Relaxed structures: 4H SiC(0001)B on Pn-3m Cu2O(111)

4 cells of SiC(0001)B on 1 of Cu2O(111), with [2-1-10] along [10-1]; the film is strained by −2.5% and −2.5% in the plane and +0.6% along its normal. The learned potential PET-MAD placed the film on the substrate, for up to three pairs of terminations. DFT then relaxed up to 6 Å on each side of the interface, with the rest of the substrate held and the rest of the film rigid, and the same atoms of each slab alone.

The interface (40 C, 36 Cu, 18 O and 40 Si atoms), relaxed in r2SCAN+rVV10:
134
Lattice="5.996 0 0 -2.998 5.1927 0 0 0 60.48" pbc="T T F"
O 3 1.224 6.876
Cu 1.522 0.423 7.531
Cu 4.491 0.457 7.546
Cu 2.971 2.905 7.541
Cu 0.072 2.359 7.767
O 2.999 4.689 8.031
O -0.015 3.45 9.318
Cu 3.003 4.962 9.868
Cu -0.007 5.174 9.896
Cu -1.495 2.601 9.983
Cu 1.473 2.615 9.998
O 2.986 1.71 10.505
O 0 0 11.702
Cu 0 1.731 12.314
Cu 2.998 1.731 12.314
Cu -1.499 4.327 12.314
Cu 1.499 4.327 12.314
O 0 3.462 12.926
O 2.998 1.731 14.15
Cu 1.499 0.865 14.762
Cu 4.497 0.865 14.762
Cu 0 3.462 14.762
Cu 2.998 3.462 14.762
O 0 0 15.374
O 0 3.462 16.598
Cu 0 0 17.209
Cu 2.998 0 17.209
Cu -1.499 2.596 17.209
Cu 1.499 2.596 17.209
O 2.998 1.731 17.821
O 0 0 19.045
Cu 0 1.731 19.657
Cu 2.998 1.731 19.657
Cu -1.499 4.327 19.657
Cu 1.499 4.327 19.657
O 0 3.462 20.269
O 2.998 1.731 21.493
Cu 1.499 0.865 22.105
Cu 4.497 0.865 22.105
Cu 0 3.462 22.105
Cu 2.998 3.462 22.105
O 0 0 22.658
O -0.01 3.466 23.943
Cu 2.989 5.17 24.473
Cu 1.492 2.606 24.579
Cu 4.481 2.607 24.576
Cu -0.012 5.188 24.594
O 2.987 1.73 25.194
O 2.977 5.188 26.271
Cu -0.019 1.735 26.799
Cu -1.528 4.358 27.006
Cu 1.487 4.356 27.005
Cu 2.979 1.948 27.052
O -0.021 3.398 27.483
C 2.976 2.151 28.945
C -1.557 4.751 29.012
C 1.513 4.751 29.011
Si -0.022 3.845 29.467
Si 1.485 1.271 29.607
Si 4.466 1.27 29.607
Si 2.976 3.86 29.58
C -0.022 3.82 31.426
C 1.471 1.253 31.48
C 4.48 1.253 31.48
C 2.976 3.844 31.482
Si -0.022 0.377 32.121
Si 2.976 0.364 32.084
Si -1.518 2.984 32.114
Si 1.473 2.984 32.114
C -0.022 0.381 34.005
C 2.976 0.377 33.987
C -1.52 2.978 34.002
C 1.476 2.978 34.002
Si 1.477 1.246 34.638
Si 4.475 1.246 34.638
Si -0.022 3.842 34.638
Si 2.976 3.842 34.638
C 1.476 1.247 36.516
C 4.474 1.247 36.516
C -0.023 3.843 36.516
C 2.975 3.843 36.516
Si -0.023 2.112 37.168
Si 2.975 2.112 37.168
Si -1.522 4.708 37.168
Si 1.476 4.708 37.168
C -0.022 2.112 39.052
C 2.976 2.112 39.052
C -1.521 4.708 39.052
C 1.477 4.708 39.052
Si 1.477 1.246 39.7
Si 4.475 1.246 39.7
Si -0.022 3.843 39.7
Si 2.976 3.843 39.7
C 1.478 1.246 41.577
C 4.476 1.246 41.577
C -0.021 3.842 41.577
C 2.977 3.842 41.577
Si -0.021 0.38 42.23
Si 2.977 0.38 42.23
Si -1.52 2.977 42.23
Si 1.478 2.977 42.23
C -0.022 0.381 44.114
C 2.976 0.381 44.114
C -1.521 2.977 44.114
C 1.477 2.977 44.114
Si 1.477 1.246 44.762
Si 4.475 1.246 44.762
Si -0.022 3.842 44.762
Si 2.976 3.842 44.762
C 1.476 1.247 46.64
C 4.474 1.247 46.64
C -0.023 3.843 46.64
C 2.975 3.843 46.64
Si -0.023 2.112 47.292
Si 2.975 2.112 47.292
Si -1.522 4.708 47.292
Si 1.476 4.708 47.292
C -0.003 2.101 49.195
C 2.956 2.101 49.195
C -1.521 4.732 49.196
C 1.477 4.708 49.152
Si 4.474 1.237 49.771
Si -0.014 3.848 49.77
Si 2.969 3.847 49.77
Si 1.476 1.248 49.955
C 4.474 1.248 51.631
C -0.025 3.84 51.631
C 2.978 3.839 51.632
Si -1.521 2.977 51.926
C 1.477 1.245 52.165
Si 3.143 0.284 52.51
Si 5.809 0.285 52.51
Si 1.477 3.166 52.508
C 1.481 4.704 53.652

The strained slab of 4H SiC(0001)B alone (40 C and 40 Si atoms), relaxed in r2SCAN+rVV10:
80
Lattice="5.996 0 0 -2.998 5.1927 0 0 0 38.4" pbc="T T F"
C 2.974 2.136 6.909
C -1.539 4.704 6.91
C 1.488 4.706 6.916
Si 1.519 1.227 7.404
Si 4.431 1.23 7.405
Si 2.973 3.848 7.414
Si -0.026 3.893 7.404
C 1.462 1.261 9.318
C 4.49 1.261 9.318
C -0.023 3.83 9.317
C 2.975 3.848 9.361
Si 2.976 0.385 9.932
Si -0.023 0.382 9.968
Si -1.525 2.985 9.97
Si 1.48 2.985 9.969
C 2.975 0.386 11.839
C -0.022 0.388 11.86
C -1.52 2.98 11.861
C 1.474 2.98 11.86
Si 1.476 1.251 12.492
Si 4.474 1.251 12.492
Si -0.023 3.847 12.492
Si 2.975 3.847 12.492
C 1.476 1.252 14.37
C 4.474 1.252 14.37
C -0.023 3.848 14.37
C 2.975 3.848 14.37
Si -0.023 2.117 15.022
Si 2.975 2.117 15.022
Si -1.522 4.713 15.022
Si 1.476 4.713 15.022
C -0.023 2.117 16.906
C 2.975 2.117 16.906
C -1.522 4.713 16.906
C 1.476 4.713 16.906
Si 1.477 1.251 17.554
Si 4.475 1.251 17.554
Si -0.022 3.848 17.554
Si 2.976 3.848 17.554
C 1.477 1.25 19.432
C 4.475 1.25 19.432
C -0.022 3.847 19.432
C 2.976 3.847 19.432
Si -0.022 0.385 20.084
Si 2.976 0.385 20.084
Si -1.521 2.982 20.084
Si 1.477 2.982 20.084
C -0.023 0.386 21.968
C 2.975 0.386 21.968
C -1.522 2.982 21.968
C 1.476 2.982 21.968
Si 1.476 1.251 22.616
Si 4.474 1.251 22.616
Si -0.023 3.847 22.616
Si 2.975 3.847 22.616
C 1.476 1.252 24.494
C 4.474 1.252 24.494
C -0.023 3.848 24.494
C 2.975 3.848 24.494
Si -0.023 2.117 25.146
Si 2.975 2.117 25.146
Si -1.522 4.713 25.146
Si 1.476 4.713 25.146
C -0.004 2.106 27.049
C 2.955 2.106 27.049
C 1.477 4.713 27.006
C -1.522 4.737 27.05
Si 4.474 1.242 27.625
Si -0.014 3.853 27.624
Si 2.968 3.852 27.624
Si 1.476 1.253 27.809
C 4.474 1.253 29.485
C -0.025 3.845 29.485
C 2.977 3.844 29.486
Si -1.522 2.982 29.78
C 1.476 1.25 30.02
Si 3.142 0.289 30.364
Si 5.809 0.29 30.364
Si 1.476 3.171 30.362
C 1.48 4.709 31.506

The interface (40 C, 36 Cu, 18 O and 40 Si atoms), relaxed in r2SCAN+rVV10:
134
Lattice="5.996 0 0 -2.998 5.1927 0 0 0 60.48" pbc="T T F"
O 3 1.224 7.345
Cu 1.522 0.423 8
Cu 4.491 0.457 8.015
Cu 2.971 2.905 8.01
Cu 0.072 2.359 8.236
O 2.999 4.689 8.5
O -0.015 3.45 9.787
Cu 3.003 4.962 10.337
Cu -0.007 5.174 10.365
Cu -1.495 2.601 10.452
Cu 1.473 2.615 10.467
O 2.986 1.71 10.974
O 0 0 12.171
Cu 0 1.731 12.783
Cu 2.998 1.731 12.783
Cu -1.499 4.327 12.783
Cu 1.499 4.327 12.783
O 0 3.462 13.395
O 2.998 1.731 14.619
Cu 1.499 0.865 15.23
Cu 4.497 0.865 15.23
Cu 0 3.462 15.23
Cu 2.998 3.462 15.23
O 0 0 15.843
O 0 3.462 17.066
Cu 0 0 17.678
Cu 2.998 0 17.678
Cu -1.499 2.596 17.678
Cu 1.499 2.596 17.678
O 2.998 1.731 18.29
O 0 0 19.514
Cu 0 1.731 20.126
Cu 2.998 1.731 20.126
Cu -1.499 4.327 20.126
Cu 1.499 4.327 20.126
O 0 3.462 20.738
O 2.998 1.731 21.962
Cu 1.499 0.865 22.574
Cu 4.497 0.865 22.574
Cu 0 3.462 22.574
Cu 2.998 3.462 22.574
O 5.993 0.001 23.082
O 0.048 3.438 24.418
Cu -2.759 5.059 24.863
Cu 1.642 2.518 24.955
Cu 3.059 0.022 25.068
Cu 4.512 2.538 25.068
O 3.07 1.693 25.941
O -2.647 4.997 26.657
Cu 0.143 1.615 26.903
Cu 1.678 4.271 26.902
O 0.131 3.393 27.526
Cu 2.757 1.876 27.916
Cu -1.91 4.573 28.303
Si 0.875 2.965 28.96
C 2.62 1.957 29.962
C -0.248 1.991 30.101
C 1.157 4.425 30.101
C -1.816 4.519 30.195
Si 4.189 1.052 30.508
Si 1.188 1.031 30.767
Si 2.707 3.66 30.767
Si -0.379 3.689 30.889
C 4.182 1.055 32.515
C 1.197 1.065 32.642
C 2.681 3.636 32.642
C -0.317 3.653 32.71
Si 5.676 0.193 33.248
Si 2.699 0.207 33.275
Si 1.19 2.783 33.298
Si 4.175 2.763 33.275
C 2.691 0.186 35.16
C 5.689 0.186 35.16
C 1.192 2.782 35.16
C 4.19 2.782 35.16
Si 1.192 1.051 35.808
Si 4.19 1.051 35.808
Si -0.307 3.648 35.808
Si 2.691 3.648 35.808
C 1.191 1.052 37.686
C 4.19 1.052 37.686
C -0.307 3.648 37.686
C 2.691 3.648 37.686
Si -0.307 1.917 38.338
Si 2.69 1.917 38.338
Si -1.807 4.514 38.338
Si 1.191 4.514 38.338
C -0.307 1.917 40.222
C 2.691 1.917 40.222
C -1.806 4.513 40.222
C 1.192 4.513 40.222
Si 1.192 1.052 40.869
Si 4.19 1.052 40.869
Si -0.307 3.648 40.869
Si 2.691 3.648 40.869
C 1.193 1.051 42.747
C 4.191 1.051 42.747
C -0.306 3.647 42.747
C 2.692 3.647 42.747
Si 2.692 0.185 43.4
Si 5.69 0.185 43.4
Si 1.193 2.782 43.4
Si 4.191 2.782 43.4
C 2.691 0.186 45.284
C 5.689 0.186 45.284
C 1.192 2.782 45.284
C 4.19 2.782 45.284
Si 1.192 1.051 45.931
Si 4.19 1.051 45.931
Si -0.307 3.648 45.931
Si 2.691 3.648 45.931
C 1.191 1.052 47.809
C 4.19 1.052 47.809
C -0.307 3.648 47.809
C 2.691 3.648 47.809
Si -0.307 1.917 48.462
Si 2.69 1.917 48.462
Si -1.807 4.514 48.462
Si 1.191 4.514 48.462
C 1.191 4.513 50.349
C -0.313 1.919 50.354
C 2.695 1.921 50.355
C -1.807 4.508 50.354
Si 1.192 1.052 50.926
Si 4.189 1.061 51.015
Si -0.317 3.642 51.014
Si 2.699 3.644 51.015
C 1.19 1.048 52.917
C 4.189 1.067 52.895
C -0.325 3.635 52.894
C 2.711 3.634 52.897
Si 2.725 0.162 53.205
Si 5.651 0.162 53.204
Si 1.191 2.822 53.203

The strained slab of 4H SiC(0001)B alone (40 C and 40 Si atoms), relaxed in r2SCAN+rVV10:
80
Lattice="5.996 0 0 -2.998 5.1927 0 0 0 38.4" pbc="T T F"
Si 5.772 0.142 7.229
C -0.224 1.782 8.118
C -1.802 4.514 8.118
C 1.354 4.514 8.118
C 2.774 1.873 8.174
Si -0.224 3.603 8.514
Si 1.366 1.06 8.838
Si 4.182 1.06 8.838
Si 2.774 3.498 8.838
C -0.224 3.604 10.539
C 1.267 1.003 10.699
C 4.28 1.003 10.699
C 2.774 3.612 10.699
Si 2.774 0.124 11.294
Si 5.772 0.142 11.323
Si 1.259 2.747 11.294
Si 4.288 2.747 11.294
C 2.774 0.142 13.191
C 5.772 0.142 13.191
C 1.275 2.738 13.191
C 4.273 2.738 13.191
Si 1.275 1.007 13.838
Si 4.273 1.007 13.838
Si -0.224 3.603 13.838
Si 2.774 3.603 13.838
C 1.274 1.008 15.716
C 4.272 1.008 15.716
C -0.225 3.604 15.716
C 2.773 3.604 15.716
Si -0.225 1.873 16.368
Si 2.773 1.873 16.368
Si -1.724 4.47 16.368
Si 1.274 4.47 16.368
C -0.224 1.873 18.252
C 2.774 1.873 18.252
C -1.723 4.469 18.252
C 1.275 4.469 18.252
Si 1.275 1.008 18.9
Si 4.273 1.008 18.9
Si -0.224 3.604 18.9
Si 2.774 3.604 18.9
C 1.276 1.007 20.778
C 4.274 1.007 20.778
C -0.223 3.603 20.778
C 2.775 3.603 20.778
Si 2.775 0.141 21.43
Si 5.773 0.141 21.43
Si 1.276 2.738 21.43
Si 4.274 2.738 21.43
C 2.774 0.142 23.314
C 5.772 0.142 23.314
C 1.275 2.738 23.314
C 4.273 2.738 23.314
Si 1.275 1.007 23.962
Si 4.273 1.007 23.962
Si -0.224 3.603 23.962
Si 2.774 3.603 23.962
C 1.274 1.008 25.84
C 4.272 1.008 25.84
C -0.225 3.604 25.84
C 2.773 3.604 25.84
Si -0.225 1.873 26.492
Si 2.773 1.873 26.492
Si -1.724 4.47 26.492
Si 1.274 4.47 26.492
C -0.23 1.875 28.385
C 2.778 1.877 28.385
C -1.724 4.464 28.385
C 1.274 4.469 28.38
Si 1.275 1.008 28.956
Si 4.272 1.017 29.045
Si -0.234 3.598 29.044
Si 2.782 3.599 29.046
C 1.273 1.004 30.947
C 4.271 1.023 30.925
C -0.242 3.591 30.924
C 2.794 3.59 30.928
Si 2.808 0.118 31.235
Si 5.734 0.118 31.235
Si 1.274 2.778 31.233

The interface (40 C, 36 Cu, 18 O and 40 Si atoms), relaxed in r2SCAN+rVV10:
134
Lattice="5.996 0 0 -2.998 5.1927 0 0 0 60.48" pbc="T T F"
O 3 1.224 7.356
Cu 1.522 0.423 8.011
Cu 4.491 0.457 8.026
Cu 2.971 2.905 8.021
Cu 0.072 2.359 8.247
O 2.999 4.689 8.511
O -0.015 3.45 9.798
Cu 3.003 4.962 10.348
Cu -0.007 5.174 10.376
Cu -1.495 2.601 10.463
Cu 1.473 2.615 10.478
O 2.986 1.71 10.985
O 0 0 12.182
Cu 0 1.731 12.794
Cu 2.998 1.731 12.794
Cu -1.499 4.327 12.794
Cu 1.499 4.327 12.794
O 0 3.462 13.406
O 2.998 1.731 14.63
Cu 1.499 0.865 15.242
Cu 4.497 0.865 15.242
Cu 0 3.462 15.242
Cu 2.998 3.462 15.242
O 0 0 15.854
O 0 3.462 17.078
Cu 0 0 17.69
Cu 2.998 0 17.69
Cu -1.499 2.596 17.69
Cu 1.499 2.596 17.69
O 2.998 1.731 18.302
O 0 0 19.526
Cu 0 1.731 20.138
Cu 2.998 1.731 20.138
Cu -1.499 4.327 20.138
Cu 1.499 4.327 20.138
O 0 3.462 20.75
O 2.998 1.731 21.973
Cu 1.499 0.865 22.585
Cu 4.497 0.865 22.585
Cu 0 3.462 22.585
Cu 2.998 3.462 22.585
O 5.993 0.001 23.09
O 0.035 3.444 24.429
Cu -2.774 5.067 24.874
Cu 1.627 2.525 24.968
Cu 3.044 0.03 25.071
Cu 4.496 2.545 25.071
O 3.056 1.7 25.948
O -2.68 5.013 26.668
Cu 0.114 1.629 26.914
Cu 1.647 4.285 26.912
O 0.103 3.406 27.542
Cu 2.75 1.877 27.924
Cu -1.9 4.564 28.291
Si 0.876 2.96 28.959
C 2.633 1.946 29.975
C -0.24 1.982 30.104
C 1.165 4.416 30.104
C -1.807 4.509 30.183
Si 4.2 1.041 30.515
Si 1.197 1.017 30.771
Si 2.719 3.654 30.77
Si -0.375 3.683 30.891
C 4.193 1.046 32.526
C 1.202 1.052 32.651
C -0.312 3.647 32.718
C 2.692 3.633 32.651
Si -0.314 1.899 33.267
Si 2.709 1.902 33.264
Si -1.816 4.515 33.3
Si 1.201 4.523 33.266
C -0.299 1.908 35.156
C 2.699 1.908 35.156
C -1.798 4.504 35.156
C 1.2 4.504 35.156
Si 2.699 0.177 35.808
Si 5.697 0.177 35.808
Si 1.2 2.773 35.808
Si 4.198 2.773 35.808
C 2.7 0.177 37.692
C 5.698 0.177 37.692
C 1.201 2.773 37.692
C 4.199 2.773 37.692
Si -0.298 1.908 38.339
Si 2.7 1.908 38.339
Si -1.797 4.504 38.339
Si 1.201 4.504 38.339
C -0.297 1.907 40.217
C 2.7 1.907 40.217
C -1.796 4.503 40.217
C 1.202 4.503 40.217
Si 1.202 1.041 40.87
Si 4.2 1.041 40.87
Si -0.297 3.638 40.87
Si 2.701 3.638 40.87
C 1.201 1.042 42.754
C 4.199 1.042 42.754
C -0.298 3.638 42.754
C 2.7 3.638 42.754
Si -0.298 1.907 43.402
Si 2.7 1.907 43.402
Si -1.797 4.503 43.402
Si 1.201 4.503 43.402
C -0.299 1.908 45.279
C 2.699 1.908 45.279
C -1.798 4.504 45.279
C 1.2 4.504 45.279
Si 2.699 0.177 45.932
Si 5.697 0.177 45.932
Si 1.2 2.773 45.932
Si 4.198 2.773 45.932
C 2.7 0.177 47.816
C 5.698 0.177 47.816
C 1.201 2.773 47.816
C 4.199 2.773 47.816
Si -0.298 1.908 48.463
Si 2.7 1.908 48.463
Si -1.797 4.504 48.463
Si 1.201 4.504 48.463
C 2.699 1.906 50.334
C -0.298 1.897 50.358
C -1.805 4.507 50.358
C 1.209 4.508 50.357
Si -0.297 3.638 50.916
Si 1.226 1.055 51.02
Si 4.174 1.055 51.018
Si 2.7 3.609 51.02
C 1.226 1.057 52.89
C 4.178 1.056 52.885
C -0.299 3.639 52.912
C 2.699 3.614 52.889
Si -0.298 1.858 53.183
Si -1.842 4.531 53.182
Si 1.243 4.531 53.184

The strained slab of 4H SiC(0001)B alone (40 C and 40 Si atoms), relaxed in r2SCAN+rVV10:
80
Lattice="5.996 0 0 -2.998 5.1927 0 0 0 38.4" pbc="T T F"
Si 1.265 2.738 7.239
C -0.155 1.918 8.134
C 2.684 1.918 8.134
C 1.265 4.377 8.134
C -1.733 4.469 8.177
Si 4.263 1.007 8.532
Si 1.265 0.899 8.852
Si -0.328 3.657 8.852
Si 2.857 3.657 8.852
C 4.263 1.006 10.557
C 1.265 1.011 10.719
C -0.23 3.6 10.719
C 2.76 3.6 10.719
Si -0.248 1.864 11.302
Si 2.778 1.864 11.302
Si -1.733 4.468 11.338
Si 1.265 4.484 11.302
C -0.234 1.871 13.196
C 2.764 1.871 13.196
C -1.733 4.468 13.196
C 1.265 4.468 13.196
Si 2.764 0.14 13.848
Si 5.762 0.14 13.848
Si 1.265 2.737 13.848
Si 4.263 2.737 13.848
C 2.765 0.14 15.732
C 5.762 0.14 15.732
C 1.266 2.736 15.732
C 4.263 2.736 15.732
Si -0.233 1.871 16.38
Si 2.765 1.871 16.38
Si -1.732 4.467 16.38
Si 1.266 4.467 16.38
C -0.233 1.87 18.258
C 2.765 1.87 18.258
C -1.732 4.466 18.258
C 1.266 4.466 18.258
Si 1.266 1.005 18.91
Si 4.264 1.005 18.91
Si -0.233 3.601 18.91
Si 2.765 3.601 18.91
C 1.266 1.005 20.794
C 4.264 1.005 20.794
C -0.233 3.602 20.794
C 2.765 3.602 20.794
Si -0.234 1.871 21.442
Si 2.764 1.871 21.442
Si -1.733 4.467 21.442
Si 1.265 4.467 21.442
C -0.234 1.871 23.32
C 2.764 1.871 23.32
C -1.733 4.468 23.32
C 1.265 4.468 23.32
Si 2.764 0.14 23.972
Si 5.762 0.14 23.972
Si 1.265 2.737 23.972
Si 4.263 2.737 23.972
C 2.765 0.14 25.856
C 5.762 0.14 25.856
C 1.266 2.736 25.856
C 4.263 2.736 25.856
Si -0.233 1.871 26.503
Si 2.765 1.871 26.503
Si -1.732 4.467 26.503
Si 1.266 4.467 26.503
C -0.233 1.861 28.398
C 2.764 1.869 28.374
C -1.74 4.471 28.398
C 1.273 4.471 28.397
Si -0.233 3.601 28.956
Si 1.29 1.019 29.06
Si 4.239 1.019 29.058
Si 2.765 3.572 29.06
C 1.291 1.021 30.93
C 4.243 1.02 30.925
C 2.764 3.577 30.929
C -0.234 3.603 30.952
Si -0.233 1.822 31.223
Si -1.777 4.494 31.222
Si 1.308 4.494 31.224
